Relaxed structures: Bi(0001) on K-ended KMgF3(001) (cubic perovskite structure)

The metal film is strained to fit the substrate, and the learned potential PET-MAD placed it. DFT then relaxed the substrate's upper half and the film's two nearest planes, with the rest of the film rigid.

The substrate's slab alone (63 F, 21 K and 21 Mg atoms), relaxed in r2SCAN+rVV10:
105
Lattice="3.9621 7.9243 0 -11.8864 3.9621 0 0 0 34.5315" pbc="T T F"
F -3.962 1.981 5.5
F 0 1.981 5.5
F -9.905 3.962 5.5
F -5.943 3.962 5.5
F -1.981 3.962 5.5
F 1.981 3.962 5.5
F -7.924 5.943 5.5
F -3.962 5.943 5.5
F 0 5.943 5.5
F -5.943 7.924 5.5
F -1.981 7.924 5.5
F 1.981 7.924 5.5
F -7.924 9.905 5.5
F -3.962 9.905 5.5
Mg -5.943 1.981 5.614
Mg -1.981 1.981 5.614
Mg -9.905 5.943 5.614
Mg -5.943 5.943 5.614
Mg -1.981 5.943 5.614
Mg 1.981 5.943 5.614
Mg -5.943 9.905 5.614
K 0 0 7.5
F -5.943 1.981 7.549
F -1.981 1.981 7.549
K -7.924 3.962 7.5
K -3.962 3.962 7.5
K 0 3.962 7.5
F -9.905 5.943 7.549
F -5.943 5.943 7.549
F -1.981 5.943 7.549
F 1.981 5.943 7.549
K -7.924 7.924 7.5
K -3.962 7.924 7.5
K 0 7.924 7.5
F -5.943 9.905 7.549
Mg -5.943 1.981 9.528
F -3.962 1.981 9.528
Mg -1.981 1.981 9.528
F 0 1.981 9.528
F -9.905 3.962 9.528
F -5.943 3.962 9.528
F -1.981 3.962 9.528
F 1.981 3.962 9.528
Mg -9.905 5.943 9.528
F -7.924 5.943 9.528
Mg -5.943 5.943 9.528
F -3.962 5.943 9.528
Mg -1.981 5.943 9.528
F 0 5.943 9.528
Mg 1.981 5.943 9.528
F -5.943 7.924 9.528
F -1.981 7.924 9.528
F 1.981 7.924 9.528
F -7.924 9.905 9.528
Mg -5.943 9.905 9.528
F -3.962 9.905 9.528
K 0 0 11.509
F -5.943 1.981 11.509
F -1.981 1.981 11.509
K -7.924 3.962 11.509
K -3.962 3.962 11.509
K 0 3.962 11.509
F -9.905 5.943 11.509
F -5.943 5.943 11.509
F -1.981 5.943 11.509
F 1.981 5.943 11.509
K -7.924 7.924 11.509
K -3.962 7.924 11.509
K 0 7.924 11.509
F -5.943 9.905 11.509
Mg -5.943 1.981 13.509
F -3.962 1.981 13.48
Mg -1.981 1.981 13.509
F 0 1.981 13.48
F -9.905 3.962 13.48
F -5.943 3.962 13.48
F -1.981 3.962 13.48
F 1.981 3.962 13.48
Mg -9.905 5.943 13.509
F -7.924 5.943 13.48
Mg -5.943 5.943 13.509
F -3.962 5.943 13.48
Mg -1.981 5.943 13.509
F 0 5.943 13.48
Mg 1.981 5.943 13.509
F -5.943 7.924 13.48
F -1.981 7.924 13.48
F 1.981 7.924 13.48
F -7.924 9.905 13.48
Mg -5.943 9.905 13.509
F -3.962 9.905 13.48
K 0 0 15.407
K -7.924 3.962 15.407
K -3.962 3.962 15.407
K 0.001 3.962 15.407
K -7.924 7.924 15.407
K -3.962 7.924 15.407
K 0.001 7.924 15.407
F -5.943 1.981 15.475
F -1.981 1.981 15.475
F -9.905 5.943 15.475
F -5.943 5.943 15.475
F -1.981 5.943 15.475
F 1.981 5.943 15.475
F -5.943 9.905 15.475

The strained film alone (36 Bi atoms), relaxed in r2SCAN+rVV10:
36
Lattice="3.9621 7.9243 0 -11.8864 3.9621 0 0 0 34.5315" pbc="T T F"
Bi -8.484 3.875 17.668
Bi -3.861 3.875 17.668
Bi 0.761 3.875 17.668
Bi -6.503 7.837 17.668
Bi -1.88 7.837 17.668
Bi 2.742 7.837 17.668
Bi -3.594 1.244 19.247
Bi -10.858 5.206 19.247
Bi -6.235 5.206 19.247
Bi -1.613 5.206 19.247
Bi -8.877 9.168 19.247
Bi -4.254 9.168 19.247
Bi -5.8 2.516 21.696
Bi -1.178 2.516 21.696
Bi -8.442 6.478 21.696
Bi -3.819 6.478 21.696
Bi 0.803 6.478 21.696
Bi -6.461 10.44 21.696
Bi -8.222 3.837 23.308
Bi -3.599 3.837 23.308
Bi 1.023 3.837 23.308
Bi -6.241 7.799 23.308
Bi -1.618 7.799 23.308
Bi 3.004 7.799 23.308
Bi -3.379 1.195 25.707
Bi -10.643 5.157 25.707
Bi -6.021 5.157 25.707
Bi -1.398 5.157 25.707
Bi -8.662 9.119 25.707
Bi -4.039 9.119 25.707
Bi -5.8 2.516 27.32
Bi -1.178 2.516 27.32
Bi -8.442 6.478 27.32
Bi -3.819 6.478 27.32
Bi 0.803 6.478 27.32
Bi -6.461 10.44 27.32
